Relaxed structures from a DFT study of the etch step *IrBr + *Br → IrBr2(g) (the Ir is an adatom, and takes Br from the terrace) on Ir(111) with 1.0 Br per nm² on its terrace

They can include metastable forms and reference structures, such as a clean host or a free molecule. Learned potentials proposed many of the starting structures, and made any amorphous part.

A slab (2 Br and 65 Ir atoms), relaxed in r2SCAN+rVV10 with the first 32 atoms held:
67
Lattice="10.8437 0 0 -5.4218 9.3909 0 0 0 22.5" pbc="T T F"
Ir 0 1.565 6
Ir 2.711 1.565 6
Ir 5.422 1.565 6
Ir 8.133 1.565 6
Ir -1.355 3.913 6
Ir 1.355 3.913 6
Ir 4.066 3.913 6
Ir 6.777 3.913 6
Ir -2.711 6.261 6
Ir 0 6.261 6
Ir 2.711 6.261 6
Ir 5.422 6.261 6
Ir -4.066 8.608 6
Ir -1.355 8.608 6
Ir 1.355 8.608 6
Ir 4.066 8.608 6
Ir 1.355 0.783 8.213
Ir 4.066 0.783 8.213
Ir 6.777 0.783 8.213
Ir 9.488 0.783 8.213
Ir 0 3.13 8.213
Ir 2.711 3.13 8.213
Ir 5.422 3.13 8.213
Ir 8.133 3.13 8.213
Ir -1.356 5.478 8.213
Ir 1.355 5.478 8.213
Ir 4.066 5.478 8.213
Ir 6.777 5.478 8.213
Ir -2.711 7.826 8.213
Ir 0 7.826 8.213
Ir 2.711 7.826 8.213
Ir 5.422 7.826 8.213
Ir -0.002 0.003 10.389
Ir 2.71 0.008 10.384
Ir 5.421 0.001 10.389
Ir 8.131 0.002 10.379
Ir 6.755 2.336 10.414
Ir 9.483 2.348 10.377
Ir 1.374 2.353 10.431
Ir 4.059 2.362 10.411
Ir 0.013 4.695 10.403
Ir 2.711 4.696 10.383
Ir 5.405 4.698 10.402
Ir 8.13 4.693 10.384
Ir 1.363 7.031 10.405
Ir 4.055 7.034 10.403
Ir 6.769 7.042 10.378
Ir -1.353 7.065 10.41
Ir -0.02 1.561 12.566
Ir 2.67 1.554 12.583
Ir 5.468 1.585 12.591
Ir 8.144 1.566 12.567
Ir -1.367 3.911 12.562
Ir 1.255 3.868 12.641
Ir 4.141 3.902 12.625
Ir 6.789 3.921 12.565
Ir -2.716 6.25 12.565
Ir -0.023 6.263 12.566
Ir 5.452 6.274 12.565
Ir 2.715 6.362 12.636
Ir -4.092 8.586 12.56
Ir -1.36 8.557 12.593
Ir 1.379 8.603 12.558
Ir 4.071 8.617 12.566
Ir 2.696 4.706 14.437
Br 4.059 0.758 14.645
Br 2.705 4.658 16.768

A slab (2 Br and 65 Ir atoms), relaxed in r2SCAN+rVV10 with the first 32 atoms held:
67
Lattice="10.8437 0 0 -5.4218 9.3909 0 0 0 22.5" pbc="T T F"
Ir 0 1.565 6
Ir 2.711 1.565 6
Ir 5.422 1.565 6
Ir 8.133 1.565 6
Ir -1.355 3.913 6
Ir 1.355 3.913 6
Ir 4.066 3.913 6
Ir 6.777 3.913 6
Ir -2.711 6.261 6
Ir 0 6.261 6
Ir 2.711 6.261 6
Ir 5.422 6.261 6
Ir -4.066 8.608 6
Ir -1.355 8.608 6
Ir 1.355 8.608 6
Ir 4.066 8.608 6
Ir 1.355 0.783 8.213
Ir 4.066 0.783 8.213
Ir 6.777 0.783 8.213
Ir 9.488 0.783 8.213
Ir 0 3.13 8.213
Ir 2.711 3.13 8.213
Ir 5.422 3.13 8.213
Ir 8.133 3.13 8.213
Ir -1.356 5.478 8.213
Ir 1.355 5.478 8.213
Ir 4.066 5.478 8.213
Ir 6.777 5.478 8.213
Ir -2.711 7.826 8.213
Ir 0 7.826 8.213
Ir 2.711 7.826 8.213
Ir 5.422 7.826 8.213
Ir -0.001 0.012 10.403
Ir 2.71 0.008 10.38
Ir 5.421 0.002 10.388
Ir 8.127 0.013 10.398
Ir 6.783 2.342 10.398
Ir 9.485 2.348 10.378
Ir 1.351 2.353 10.42
Ir 4.057 2.36 10.404
Ir -2.704 4.692 10.4
Ir 0.002 4.693 10.421
Ir 2.707 4.694 10.371
Ir 5.405 4.695 10.397
Ir -1.352 7.043 10.38
Ir 1.361 7.033 10.406
Ir 4.054 7.037 10.397
Ir 6.772 7.042 10.378
Ir 0.017 1.55 12.593
Ir 2.726 1.527 12.569
Ir 5.416 1.556 12.564
Ir 8.118 1.557 12.604
Ir -1.36 3.936 12.593
Ir 1.312 3.889 12.611
Ir 4.147 3.869 12.636
Ir 6.761 3.93 12.553
Ir -2.712 6.278 12.565
Ir -0.027 6.295 12.568
Ir 5.451 6.278 12.562
Ir 2.714 6.352 12.636
Ir -4.052 8.598 12.566
Ir -1.359 8.606 12.57
Ir 1.342 8.606 12.566
Ir 4.074 8.586 12.555
Ir 2.712 4.696 14.451
Br 9.454 2.34 14.695
Br 2.64 4.617 16.777

A slab (2 Br and 65 Ir atoms), relaxed in r2SCAN+rVV10 with the first 32 atoms held:
67
Lattice="10.8437 0 0 -5.4218 9.3909 0 0 0 22.5" pbc="T T F"
Ir 0 1.565 6
Ir 2.711 1.565 6
Ir 5.422 1.565 6
Ir 8.133 1.565 6
Ir -1.355 3.913 6
Ir 1.355 3.913 6
Ir 4.066 3.913 6
Ir 6.777 3.913 6
Ir -2.711 6.261 6
Ir 0 6.261 6
Ir 2.711 6.261 6
Ir 5.422 6.261 6
Ir -4.066 8.608 6
Ir -1.355 8.608 6
Ir 1.355 8.608 6
Ir 4.066 8.608 6
Ir 1.355 0.783 8.213
Ir 4.066 0.783 8.213
Ir 6.777 0.783 8.213
Ir 9.488 0.783 8.213
Ir 0 3.13 8.213
Ir 2.711 3.13 8.213
Ir 5.422 3.13 8.213
Ir 8.133 3.13 8.213
Ir -1.356 5.478 8.213
Ir 1.355 5.478 8.213
Ir 4.066 5.478 8.213
Ir 6.777 5.478 8.213
Ir -2.711 7.826 8.213
Ir 0 7.826 8.213
Ir 2.711 7.826 8.213
Ir 5.422 7.826 8.213
Ir -0.001 0.008 10.384
Ir 2.71 0.001 10.39
Ir 5.419 0.002 10.38
Ir 8.13 0.003 10.389
Ir 4.044 2.336 10.413
Ir 6.772 2.348 10.377
Ir -1.337 2.353 10.432
Ir 1.347 2.362 10.411
Ir -2.698 4.695 10.402
Ir 0 4.696 10.382
Ir 2.695 4.698 10.402
Ir 5.42 4.693 10.384
Ir -1.348 7.03 10.405
Ir 1.345 7.034 10.403
Ir 4.058 7.042 10.379
Ir -4.064 7.066 10.411
Ir -0.042 1.554 12.583
Ir 2.757 1.585 12.592
Ir 5.433 1.565 12.567
Ir 8.113 1.561 12.566
Ir -1.455 3.868 12.641
Ir 1.431 3.901 12.624
Ir 4.08 3.922 12.564
Ir 6.767 3.911 12.563
Ir -2.733 6.263 12.566
Ir 2.741 6.274 12.566
Ir 5.418 6.251 12.565
Ir 0.004 6.362 12.636
Ir -4.071 8.556 12.594
Ir -1.332 8.602 12.559
Ir 1.359 8.617 12.566
Ir 4.04 8.586 12.559
Ir -0.011 4.706 14.437
Br 1.357 0.764 14.642
Br -0.001 4.646 16.767

A molecule (2 Br and 1 Ir atoms, net moment 3 μB), relaxed in r2SCAN+rVV10:
3
pbc="F F F"
Ir 0 0 0.001
Br -0.135 2.298 0.2
Br 0.135 -2.298 -0.201

A slab (2 Br and 65 Ir atoms), relaxed in r2SCAN+rVV10 with the first 32 atoms held:
67
Lattice="10.8437 0 0 -5.4218 9.3909 0 0 0 22.5" pbc="T T F"
Ir 0 1.565 6
Ir 2.711 1.565 6
Ir 5.422 1.565 6
Ir 8.133 1.565 6
Ir -1.355 3.913 6
Ir 1.355 3.913 6
Ir 4.066 3.913 6
Ir 6.777 3.913 6
Ir -2.711 6.261 6
Ir 0 6.261 6
Ir 2.711 6.261 6
Ir 5.422 6.261 6
Ir -4.066 8.608 6
Ir -1.355 8.608 6
Ir 1.355 8.608 6
Ir 4.066 8.608 6
Ir 1.355 0.783 8.213
Ir 4.066 0.783 8.213
Ir 6.777 0.783 8.213
Ir 9.488 0.783 8.213
Ir 0 3.13 8.213
Ir 2.711 3.13 8.213
Ir 5.422 3.13 8.213
Ir 8.133 3.13 8.213
Ir -1.356 5.478 8.213
Ir 1.355 5.478 8.213
Ir 4.066 5.478 8.213
Ir 6.777 5.478 8.213
Ir -2.711 7.826 8.213
Ir 0 7.826 8.213
Ir 2.711 7.826 8.213
Ir 5.422 7.826 8.213
Ir 2.711 0.005 10.379
Ir 5.417 0.001 10.388
Ir 8.125 0.007 10.378
Ir 10.841 0.002 10.375
Ir 1.356 2.359 10.386
Ir 4.061 2.37 10.416
Ir 6.767 2.354 10.386
Ir 9.478 2.35 10.378
Ir -2.714 4.699 10.388
Ir 0.006 4.699 10.413
Ir 2.708 4.697 10.413
Ir 5.401 4.689 10.415
Ir -1.337 7.032 10.411
Ir 1.355 7.036 10.414
Ir 4.057 7.037 10.386
Ir 6.773 7.041 10.379
Ir -0.015 1.54 12.556
Ir 2.692 1.533 12.555
Ir 5.422 1.567 12.567
Ir 8.124 1.57 12.564
Ir 1.256 3.784 12.587
Ir -1.402 3.897 12.561
Ir 6.776 3.912 12.567
Ir -2.727 6.263 12.562
Ir 5.441 6.293 12.555
Ir 2.773 6.412 12.588
Ir -4.066 8.608 12.559
Ir -1.366 8.621 12.562
Ir 4.081 8.634 12.556
Ir 1.346 8.657 12.561
Ir 4.063 3.915 12.72
Ir -0.008 6.265 12.718
Ir 2.01 5.101 14.498
Br 3.973 3.97 15.302
Br 0.063 6.219 15.31

A slab (2 Br and 65 Ir atoms), relaxed in r2SCAN+rVV10 with the first 32 atoms held:
67
Lattice="10.8437 0 0 -5.4218 9.3909 0 0 0 22.5" pbc="T T F"
Ir 0 1.565 6
Ir 2.711 1.565 6
Ir 5.422 1.565 6
Ir 8.133 1.565 6
Ir -1.355 3.913 6
Ir 1.355 3.913 6
Ir 4.066 3.913 6
Ir 6.777 3.913 6
Ir -2.711 6.261 6
Ir 0 6.261 6
Ir 2.711 6.261 6
Ir 5.422 6.261 6
Ir -4.066 8.608 6
Ir -1.355 8.608 6
Ir 1.355 8.608 6
Ir 4.066 8.608 6
Ir 1.355 0.783 8.213
Ir 4.066 0.783 8.213
Ir 6.777 0.783 8.213
Ir 9.488 0.783 8.213
Ir 0 3.13 8.213
Ir 2.711 3.13 8.213
Ir 5.422 3.13 8.213
Ir 8.133 3.13 8.213
Ir -1.356 5.478 8.213
Ir 1.355 5.478 8.213
Ir 4.066 5.478 8.213
Ir 6.777 5.478 8.213
Ir -2.711 7.826 8.213
Ir 0 7.826 8.213
Ir 2.711 7.826 8.213
Ir 5.422 7.826 8.213
Ir 2.714 0.021 10.417
Ir 5.42 0.002 10.396
Ir 8.127 -0.001 10.385
Ir 10.842 0.001 10.386
Ir 1.366 2.348 10.399
Ir 6.771 2.348 10.385
Ir 9.481 2.347 10.381
Ir 4.053 2.359 10.421
Ir -2.714 4.7 10.384
Ir 0.005 4.707 10.4
Ir 2.713 4.697 10.389
Ir 5.413 4.706 10.386
Ir -4.063 7.048 10.382
Ir -1.338 7.039 10.415
Ir 1.358 7.03 10.42
Ir 4.068 7.036 10.385
Ir 1.24 3.845 12.535
Ir -0.026 1.546 12.555
Ir 5.44 1.564 12.571
Ir 8.131 1.564 12.566
Ir -1.386 3.901 12.554
Ir 4.162 3.892 12.632
Ir 6.774 3.914 12.565
Ir -2.724 6.261 12.566
Ir 5.449 6.276 12.562
Ir 2.739 6.356 12.634
Ir -4.074 8.594 12.566
Ir -1.356 8.606 12.571
Ir 1.361 8.625 12.57
Ir 4.066 8.604 12.567
Ir 2.713 1.543 12.662
Ir -0.016 6.272 12.661
Ir 2.521 4.587 14.421
Br 2.576 2.133 15.185
Br 0.421 5.863 15.185

A slab (2 Br and 65 Ir atoms), relaxed in r2SCAN+rVV10 with the first 32 atoms held:
67
Lattice="10.8437 0 0 -5.4218 9.3909 0 0 0 22.5" pbc="T T F"
Ir 0 1.565 6
Ir 2.711 1.565 6
Ir 5.422 1.565 6
Ir 8.133 1.565 6
Ir -1.355 3.913 6
Ir 1.355 3.913 6
Ir 4.066 3.913 6
Ir 6.777 3.913 6
Ir -2.711 6.261 6
Ir 0 6.261 6
Ir 2.711 6.261 6
Ir 5.422 6.261 6
Ir -4.066 8.608 6
Ir -1.355 8.608 6
Ir 1.355 8.608 6
Ir 4.066 8.608 6
Ir 1.355 0.783 8.213
Ir 4.066 0.783 8.213
Ir 6.777 0.783 8.213
Ir 9.488 0.783 8.213
Ir 0 3.13 8.213
Ir 2.711 3.13 8.213
Ir 5.422 3.13 8.213
Ir 8.133 3.13 8.213
Ir -1.356 5.478 8.213
Ir 1.355 5.478 8.213
Ir 4.066 5.478 8.213
Ir 6.777 5.478 8.213
Ir -2.711 7.826 8.213
Ir 0 7.826 8.213
Ir 2.711 7.826 8.213
Ir 5.422 7.826 8.213
Ir 2.708 0.026 10.412
Ir 5.419 -0.001 10.389
Ir 10.842 0 10.39
Ir 6.778 2.342 10.377
Ir 9.482 2.342 10.378
Ir 1.359 2.354 10.414
Ir 4.057 2.354 10.415
Ir 0.007 4.695 10.386
Ir 2.709 4.695 10.415
Ir 5.409 4.696 10.386
Ir 8.13 4.697 10.374
Ir -1.354 7.046 10.378
Ir 1.37 7.032 10.415
Ir 4.047 7.033 10.415
Ir 6.771 7.045 10.379
Ir 2.708 9.382 10.386
Ir -0.037 1.534 12.561
Ir 5.46 1.532 12.562
Ir 8.133 1.554 12.563
Ir -1.385 3.914 12.555
Ir 1.195 3.892 12.584
Ir 4.229 3.891 12.588
Ir 6.808 3.909 12.554
Ir -2.71 6.259 12.558
Ir -0.037 6.261 12.556
Ir 5.459 6.261 12.556
Ir -4.074 8.592 12.564
Ir -1.347 8.592 12.563
Ir 1.356 8.607 12.567
Ir 4.066 8.607 12.568
Ir 2.712 1.556 12.718
Ir 2.713 6.252 12.721
Ir 2.71 3.879 14.497
Br 2.709 1.634 15.31
Br 2.704 6.147 15.301
